Relaxed structures: R-3 ScCl3(0001) on P63mc ZnO(0001)A

1 cell of ScCl3(0001) on 4 of ZnO(0001)A, with [11-20] along [11-20]; the film is strained by +1.8% and +1.8% in the plane and −0.3% along its normal. The learned potential PET-MAD placed the film on the substrate, for up to three pairs of terminations. DFT then relaxed up to 6 Å on each side of the interface, with the rest of the substrate held and the rest of the film rigid, and the same atoms of each slab alone.

The strained slab of R-3 ScCl3(0001) alone (24 Cl and 8 Sc atoms), relaxed in r2SCAN+rVV10:
32
Lattice="6.4641 0 0 -3.232 5.5981 0 0 0 33.6" pbc="T T F"
Cl -0.144 1.69 6.602
Cl 3.088 3.212 6.604
Cl 0.159 5.245 6.603
Sc 4.266 1.515 8.008
Sc 1.034 3.381 8.017
Cl 2.207 1.676 9.411
Cl -1.032 3.218 9.411
Cl 1.923 5.251 9.413
Cl 0.152 1.498 12.46
Cl 3.095 3.558 12.459
Cl -0.159 5.08 12.46
Sc 1.03 3.378 13.86
Sc -2.203 5.245 13.884
Cl 1.912 1.526 15.282
Cl -1.017 3.54 15.28
Cl 2.193 5.068 15.282
Cl -0.159 1.348 18.312
Cl 3.384 3.364 18.312
Cl -0.137 5.425 18.311
Sc 4.261 1.512 19.735
Sc -2.202 5.244 19.711
Cl 2.193 1.336 21.134
Cl -1.32 3.392 21.133
Cl 2.215 5.406 21.131
Cl -0.144 1.678 24.186
Cl 3.085 3.213 24.185
Cl 0.139 5.24 24.188
Sc 4.259 1.512 25.588
Sc 1.026 3.378 25.587
Cl 2.207 1.685 26.997
Cl -1.028 3.203 26.998
Cl 1.904 5.245 26.998

The interface (24 Cl, 36 O, 8 Sc and 36 Zn atoms), relaxed in r2SCAN+rVV10:
104
Lattice="6.4641 0 0 -3.232 5.5981 0 0 0 60.48" pbc="T T F"
Zn -1.612 2.805 7.673
O 4.848 1.049 8.506
O -0.094 3.686 8.507
O 3.323 3.683 8.509
O 1.618 0.936 8.589
Zn 1.617 4.669 8.91
Zn 0.112 1.801 9.281
Zn 3.119 1.805 9.28
Zn -1.618 4.797 9.285
O 1.617 4.664 10.985
O -0.005 1.868 11.226
O 3.227 1.868 11.227
O -1.617 4.663 11.228
Zn 1.614 0.933 11.819
Zn 4.846 0.889 11.775
Zn 0.038 3.752 11.777
Zn 3.193 3.752 11.777
O 1.616 0.933 13.761
O 4.848 0.933 13.761
O 0 3.732 13.761
O 3.232 3.732 13.761
Zn 0 1.866 14.387
Zn 3.232 1.866 14.387
Zn -1.616 4.665 14.387
Zn 1.616 4.665 14.387
O 0 1.866 16.362
O 3.232 1.866 16.362
O -1.616 4.665 16.362
O 1.616 4.665 16.362
Zn 1.616 0.933 16.988
Zn 4.848 0.933 16.988
Zn 0 3.732 16.988
Zn 3.232 3.732 16.988
O 1.616 0.933 18.963
O 4.848 0.933 18.963
O 0 3.732 18.963
O 3.232 3.732 18.963
Zn 0 1.866 19.589
Zn 3.232 1.866 19.589
Zn -1.616 4.665 19.589
Zn 1.616 4.665 19.589
O 0 1.866 21.564
O 3.232 1.866 21.564
O -1.616 4.665 21.564
O 1.616 4.665 21.564
Zn 1.616 0.933 22.19
Zn 4.848 0.933 22.19
Zn 0 3.732 22.19
Zn 3.232 3.732 22.19
O 1.616 0.933 24.165
O 4.848 0.933 24.165
O 0 3.732 24.165
O 3.232 3.732 24.165
Zn 0 1.866 24.791
Zn 3.232 1.866 24.791
Zn -1.616 4.665 24.791
Zn 1.616 4.665 24.791
O 1.611 4.671 26.727
O 0.002 1.883 26.77
O 3.247 1.856 26.769
O -1.627 4.653 26.767
Zn 1.616 0.928 27.304
Zn 4.869 0.888 27.443
Zn 3.18 3.743 27.424
Zn 0.036 3.77 27.446
O 1.618 0.924 29.368
O 4.894 0.961 29.388
O 3.19 3.698 29.366
O -0.03 3.774 29.39
Zn 3.28 1.852 29.632
Zn 0.004 1.933 29.671
Zn -1.678 4.62 29.651
Cl 0.908 1.977 32.394
Cl -2.05 3.994 32.408
Cl 1.205 5.507 32.362
Sc -0.018 0.116 33.796
Sc 0.028 3.874 33.797
Cl -0.884 1.988 35.187
Cl 2.079 4.005 35.211
Cl -1.163 5.567 35.185
Cl 4.121 0.126 38.224
Cl 1.202 2.145 38.225
Cl -2.055 3.666 38.225
Sc 3.244 1.979 39.649
Sc 0.013 3.845 39.624
Cl 2.363 0.099 41.047
Cl -1.151 2.154 41.044
Cl 2.058 3.683 41.047
Cl 4.434 0.279 44.077
Cl 1.177 1.8 44.076
Cl 4.121 3.857 44.075
Sc 0.012 0.113 45.5
Sc 3.245 1.979 45.476
Cl 2.081 0.288 46.896
Cl 5.29 1.817 46.898
Cl 2.363 3.831 46.899
Cl 1.183 5.542 49.95
Cl 0.899 1.979 49.95
Cl -2.045 4.004 49.953
Sc 0.011 0.111 51.353
Sc 0.011 3.842 51.352
Cl -0.865 1.975 52.763
Cl 2.068 4.018 52.762
Cl -1.167 5.536 52.763
